Relaxed structures: P42/mnm GeO2(101) on R-3 MnTiO3(0001)

2 cells of GeO2(101) on 2 of MnTiO3(0001), with [10-1] along [1-210]; the film is strained by +0.7% and −2.7% in the plane and +0.7% along its normal. The learned potential PET-MAD placed the film on the substrate, for up to three pairs of terminations. DFT then relaxed up to 6 Å on each side of the interface, with the rest of the substrate held and the rest of the film rigid, and the same atoms of each slab alone.

The interface (32 Ge, 16 Mn, 112 O and 16 Ti atoms), relaxed in r2SCAN+rVV10:
176
Lattice="5.113 0 0 0 8.8559 0 0 0 51.2" pbc="T T F"
Mn 2.553 4.427 6.894
Mn 5.11 8.855 6.894
O 1.883 0.045 7.171
O 4.13 1.609 7.17
O 1.65 2.772 7.172
O 4.439 4.473 7.171
O 1.573 6.037 7.17
O 4.206 7.201 7.172
Ti 5.11 2.952 7.971
Ti 2.553 7.38 7.971
Ti 2.554 1.476 8.488
Ti 5.11 5.904 8.488
O 0.862 1.614 9.341
O 3.524 2.873 9.34
O 0.726 4.368 9.34
O 3.418 6.042 9.341
O 0.967 7.301 9.34
O 3.283 8.796 9.34
Mn 0 0.001 10.272
Mn 2.556 4.429 10.272
Mn 0 2.953 10.843
Mn 2.556 7.381 10.843
O 1.557 0.114 11.742
O 4.236 1.292 11.742
O 1.876 3.022 11.742
O 4.114 4.542 11.742
O 1.679 5.72 11.742
O 4.433 7.45 11.742
Ti 2.557 1.476 12.574
Ti 0 5.904 12.574
Ti 0 0 13.123
Ti 2.557 4.428 13.123
O 3.433 0.184 13.956
O 0.999 1.363 13.956
O 3.237 2.882 13.956
O 0.877 4.612 13.956
O 3.556 5.79 13.956
O 0.68 7.309 13.956
Mn 0 2.952 14.855
Mn 2.557 7.38 14.855
Mn 2.557 1.476 15.557
Mn 0 5.904 15.557
O 4.433 1.547 16.456
O 1.557 3.066 16.456
O 4.236 4.244 16.456
O 1.876 5.974 16.456
O 4.114 7.494 16.456
O 1.679 8.672 16.456
Ti 0 0 17.289
Ti 2.557 4.428 17.289
Ti 0 2.952 17.838
Ti 2.557 7.38 17.838
O 0.68 1.405 18.67
O 3.433 3.136 18.67
O 0.999 4.314 18.67
O 3.237 5.834 18.67
O 0.877 7.564 18.67
O 3.556 8.742 18.67
Mn 2.561 1.454 19.591
Mn 5.111 5.878 19.606
Mn 2.576 4.401 20.282
Mn 0.023 8.807 20.278
O 4.176 1.534 21.109
O 1.716 2.714 21.103
O 4.437 4.42 21.138
O 1.58 5.978 21.122
O 4.24 7.132 21.118
O 1.882 8.853 21.133
Ti 0.046 2.905 22.066
Ti 2.578 7.324 22.09
Ti 2.608 1.409 22.482
Ti 0.022 5.851 22.516
O 0.97 1.612 23.324
O 3.598 2.74 23.324
O 0.765 4.329 23.257
O 3.467 5.993 23.323
O 0.98 7.219 23.327
O 3.321 8.75 23.258
Mn 2.614 4.324 23.992
Mn 0.057 8.849 24
O 4.683 0.28 26.021
O 2.123 4.206 26.029
O 4.655 4.754 26.01
O 2.1 8.599 26.011
Ge 3.202 0.964 26.823
Ge 0.639 3.526 26.825
Ge 3.262 5.428 26.888
Ge 0.711 7.92 26.888
O 1.7 1.99 27.467
O 4.238 2.517 27.464
O 1.704 6.393 27.494
O 4.277 6.943 27.501
O 3.124 0.292 28.532
O 0.558 4.206 28.531
O 3.124 4.712 28.553
O 0.567 8.633 28.556
Ge 1.625 1.178 29.219
Ge 4.178 3.315 29.223
Ge 1.618 5.585 29.237
Ge 4.174 7.761 29.237
O 0.121 1.975 29.956
O 2.675 2.517 29.957
O 0.119 6.404 29.959
O 2.675 6.944 29.961
O 1.572 0.32 30.921
O 4.129 4.179 30.924
O 1.567 4.739 30.924
O 4.124 8.614 30.923
Ge 0.072 1.141 31.654
Ge 2.629 3.355 31.653
Ge 0.072 5.569 31.654
Ge 2.629 7.783 31.653
O 3.699 1.979 32.386
O 1.145 2.518 32.383
O 3.699 6.407 32.386
O 1.145 6.946 32.383
O 0.028 0.301 33.345
O 2.582 4.191 33.346
O 0.028 4.729 33.345
O 2.582 8.619 33.346
Ge 3.655 1.141 34.078
Ge 1.099 3.355 34.077
Ge 3.655 5.569 34.078
Ge 1.099 7.783 34.077
O 2.168 1.979 34.81
O 4.728 2.518 34.808
O 2.168 6.407 34.81
O 4.728 6.946 34.808
O 3.611 0.301 35.769
O 1.052 4.191 35.77
O 3.611 4.729 35.769
O 1.052 8.619 35.77
Ge 2.124 1.141 36.503
Ge 4.682 3.355 36.501
Ge 2.124 5.569 36.503
Ge 4.682 7.783 36.501
O 0.638 1.979 37.235
O 3.197 2.518 37.232
O 0.638 6.407 37.235
O 3.197 6.946 37.232
O 2.08 0.301 38.194
O 4.634 4.191 38.194
O 2.08 4.729 38.194
O 4.634 8.619 38.194
Ge 0.594 1.141 38.927
Ge 3.151 3.355 38.926
Ge 0.594 5.569 38.927
Ge 3.151 7.783 38.926
O 1.65 2.536 39.65
O 1.65 6.964 39.65
O 4.206 1.958 39.651
O 4.206 6.386 39.651
O 0.547 0.303 40.617
O 3.102 4.191 40.615
O 0.547 4.731 40.617
O 3.102 8.618 40.615
Ge 4.161 1.101 41.351
Ge 1.606 3.39 41.351
Ge 4.161 5.529 41.351
Ge 1.606 7.819 41.351
O 2.658 1.986 42.008
O 0.099 2.507 42.007
O 2.658 6.414 42.008
O 0.099 6.935 42.007
O 4.08 0.33 43.096
O 1.523 4.161 43.095
O 4.08 4.758 43.096
O 1.523 8.589 43.095
Ge 2.649 1.377 43.729
Ge 0.093 3.11 43.728
Ge 2.649 5.805 43.729
Ge 0.093 7.538 43.728
O 1.188 1.905 44.558
O 3.744 2.584 44.56
O 1.188 6.332 44.558
O 3.744 7.012 44.56

The strained slab of P42/mnm GeO2(101) alone (32 Ge and 64 O atoms), relaxed in r2SCAN+rVV10:
96
Lattice="5.113 0 0 0 8.8559 0 0 0 32" pbc="T T F"
O 4.722 0.358 6.743
O 2.166 4.121 6.74
O 4.721 4.785 6.744
O 2.166 8.549 6.745
Ge 3.26 0.902 7.565
Ge 0.704 3.577 7.564
Ge 3.258 5.33 7.563
Ge 0.702 8.005 7.566
O 1.808 1.947 8.193
O 4.364 2.534 8.192
O 1.806 6.375 8.19
O 4.363 6.959 8.19
O 3.234 0.285 9.281
O 0.676 4.194 9.281
O 3.234 4.714 9.28
O 0.678 8.622 9.282
Ge 1.729 1.169 9.942
Ge 4.285 3.311 9.941
Ge 1.729 5.597 9.941
Ge 4.286 7.737 9.94
O 0.23 1.972 10.673
O 2.785 2.511 10.671
O 0.228 6.394 10.671
O 2.789 6.935 10.673
O 1.68 0.31 11.64
O 4.239 4.168 11.642
O 1.68 4.738 11.638
O 4.238 8.595 11.639
Ge 0.181 1.132 12.366
Ge 2.738 3.346 12.364
Ge 0.181 5.56 12.366
Ge 2.738 7.774 12.364
O 3.807 1.971 13.098
O 1.254 2.509 13.095
O 3.807 6.399 13.098
O 1.254 6.937 13.095
O 0.137 0.293 14.057
O 2.691 4.182 14.057
O 0.137 4.721 14.057
O 2.691 8.61 14.057
Ge 3.763 1.132 14.79
Ge 1.208 3.346 14.789
Ge 3.763 5.56 14.79
Ge 1.208 7.774 14.789
O 2.277 1.971 15.522
O 4.836 2.509 15.52
O 2.277 6.399 15.522
O 4.836 6.937 15.52
O 3.719 0.293 16.481
O 1.161 4.182 16.482
O 3.719 4.721 16.481
O 1.161 8.61 16.482
Ge 2.233 1.132 17.214
Ge 4.79 3.346 17.213
Ge 2.233 5.56 17.214
Ge 4.79 7.774 17.213
O 0.747 1.971 17.946
O 3.306 2.509 17.944
O 0.747 6.399 17.946
O 3.306 6.937 17.944
O 2.189 0.293 18.905
O 4.743 4.182 18.906
O 2.189 4.721 18.905
O 4.743 8.61 18.906
Ge 0.703 1.132 19.639
Ge 3.26 3.346 19.638
Ge 0.703 5.56 19.639
Ge 3.26 7.774 19.638
O 4.315 1.949 20.363
O 1.759 2.528 20.361
O 4.315 6.377 20.363
O 1.759 6.956 20.361
O 0.656 0.295 21.328
O 3.21 4.182 21.327
O 0.656 4.723 21.328
O 3.21 8.61 21.327
Ge 4.27 1.092 22.063
Ge 1.714 3.382 22.063
Ge 4.27 5.52 22.063
Ge 1.714 7.81 22.063
O 2.767 1.978 22.72
O 0.208 2.499 22.718
O 2.767 6.406 22.72
O 0.208 6.927 22.718
O 4.189 0.321 23.807
O 1.632 4.153 23.807
O 4.189 4.749 23.807
O 1.632 8.581 23.807
Ge 2.758 1.369 24.44
Ge 0.202 3.101 24.44
Ge 2.758 5.797 24.44
Ge 0.202 7.529 24.44
O 1.296 1.896 25.27
O 3.853 2.575 25.271
O 1.296 6.324 25.27
O 3.853 7.003 25.271
